Relaxed structures: Fe6GaGe

In Fe6GaGe, every Ga atom was replaced by Al, Sn or Tl. Each began in the structure of Fe6GaGe, and the atoms and the lattice relaxed within its symmetry.

Fe6GaGe (P4/mmm), spin-polarized, relaxed in r2SCAN+rVV10:
{"group": "P4/mmm", "cell": {"a": 3.637, "c": 7.261}, "sites": [["Fe", "1a", 0, 0, 0], ["Fe", "1b", 0, 0, 0.5], ["Fe", "4i", 0, 0.5, 0.2502], ["Ga", "1c", 0.5, 0.5, 0], ["Ge", "1d", 0.5, 0.5, 0.5]]}

Fe6GaGe (P4/mmm), spin-polarized, relaxed in HSE06 (doubtful: it relaxed to a cell whose proportions differ from the given one's by over 8%):
{"group": "P4/mmm", "cell": {"a": 3.853, "c": 7.033}, "sites": [["Fe", "1a", 0, 0, 0], ["Fe", "1b", 0, 0, 0.5], ["Fe", "4i", 0, 0.5, 0.2504], ["Ga", "1c", 0.5, 0.5, 0], ["Ge", "1d", 0.5, 0.5, 0.5]]}

Fe6GaGe (P4/mmm), spin-polarized, relaxed in HISS:
{"group": "P4/mmm", "cell": {"a": 3.836, "c": 7.276}, "sites": [["Fe", "1a", 0, 0, 0], ["Fe", "1b", 0, 0, 0.5], ["Fe", "4i", 0, 0.5, 0.2497], ["Ga", "1c", 0.5, 0.5, 0], ["Ge", "1d", 0.5, 0.5, 0.5]]}

Fe6AlGe (P4/mmm), spin-polarized, relaxed in HSE06 (doubtful: it relaxed to a cell whose proportions differ from the given one's by over 8%):
{"group": "P4/mmm", "cell": {"a": 3.839, "c": 7.042}, "sites": [["Al", "1c", 0.5, 0.5, 0], ["Fe", "1a", 0, 0, 0], ["Fe", "1b", 0, 0, 0.5], ["Fe", "4i", 0, 0.5, 0.2496], ["Ge", "1d", 0.5, 0.5, 0.5]]}

Fe6AlGe (P4/mmm), spin-polarized, relaxed in HISS (doubtful: it relaxed to a cell whose proportions differ from the given one's by over 8%):
{"group": "P4/mmm", "cell": {"a": 3.869, "c": 6.985}, "sites": [["Al", "1c", 0.5, 0.5, 0], ["Fe", "1a", 0, 0, 0], ["Fe", "1b", 0, 0, 0.5], ["Fe", "4i", 0, 0.5, 0.2508], ["Ge", "1d", 0.5, 0.5, 0.5]]}

Fe6SnGe (P4/mmm), spin-polarized, relaxed in HSE06:
{"group": "P4/mmm", "cell": {"a": 3.854, "c": 7.422}, "sites": [["Fe", "1a", 0, 0, 0], ["Fe", "1b", 0, 0, 0.5], ["Fe", "4i", 0, 0.5, 0.2631], ["Ge", "1d", 0.5, 0.5, 0.5], ["Sn", "1c", 0.5, 0.5, 0]]}

Fe6SnGe (P4/mmm), spin-polarized, relaxed in HISS:
{"group": "P4/mmm", "cell": {"a": 3.874, "c": 7.356}, "sites": [["Fe", "1a", 0, 0, 0], ["Fe", "1b", 0, 0, 0.5], ["Fe", "4i", 0, 0.5, 0.2634], ["Ge", "1d", 0.5, 0.5, 0.5], ["Sn", "1c", 0.5, 0.5, 0]]}

Fe6TlGe (P4/mmm), spin-polarized, relaxed in r2SCAN+rVV10:
{"group": "P4/mmm", "cell": {"a": 3.792, "c": 7.291}, "sites": [["Fe", "1a", 0, 0, 0], ["Fe", "1b", 0, 0, 0.5], ["Fe", "4i", 0, 0.5, 0.2665], ["Ge", "1d", 0.5, 0.5, 0.5], ["Tl", "1c", 0.5, 0.5, 0]]}

Fe6TlGe (P4/mmm), spin-polarized, relaxed in HSE06:
{"group": "P4/mmm", "cell": {"a": 3.938, "c": 7.289}, "sites": [["Fe", "1a", 0, 0, 0], ["Fe", "1b", 0, 0, 0.5], ["Fe", "4i", 0, 0.5, 0.266], ["Ge", "1d", 0.5, 0.5, 0.5], ["Tl", "1c", 0.5, 0.5, 0]]}

Fe6TlGe (P4/mmm), spin-polarized, relaxed in HISS (doubtful: it relaxed to a cell whose proportions differ from the given one's by over 8%):
{"group": "P4/mmm", "cell": {"a": 4.041, "c": 7.143}, "sites": [["Fe", "1a", 0, 0, 0], ["Fe", "1b", 0, 0, 0.5], ["Fe", "4i", 0, 0.5, 0.2658], ["Ge", "1d", 0.5, 0.5, 0.5], ["Tl", "1c", 0.5, 0.5, 0]]}

Fe6SnGe (P4/mmm), held on the lattice of Fe6GaGe, spin-polarized, relaxed in HSE06 (doubtful: it relaxed to a cell whose proportions differ from the given one's by over 8%):
{"group": "P4/mmm", "cell": {"a": 3.855, "c": 7.032}, "sites": [["Fe", "1a", 0, 0, 0], ["Fe", "1b", 0, 0, 0.5], ["Fe", "4i", 0, 0.5, 0.2634], ["Ge", "1d", 0.5, 0.5, 0.5], ["Sn", "1c", 0.5, 0.5, 0]]}

Fe6SnGe (P4/mmm), held on the lattice of Fe6GaGe, spin-polarized, relaxed in HISS:
{"group": "P4/mmm", "cell": {"a": 3.836, "c": 7.275}, "sites": [["Fe", "1a", 0, 0, 0], ["Fe", "1b", 0, 0, 0.5], ["Fe", "4i", 0, 0.5, 0.2631], ["Ge", "1d", 0.5, 0.5, 0.5], ["Sn", "1c", 0.5, 0.5, 0]]}
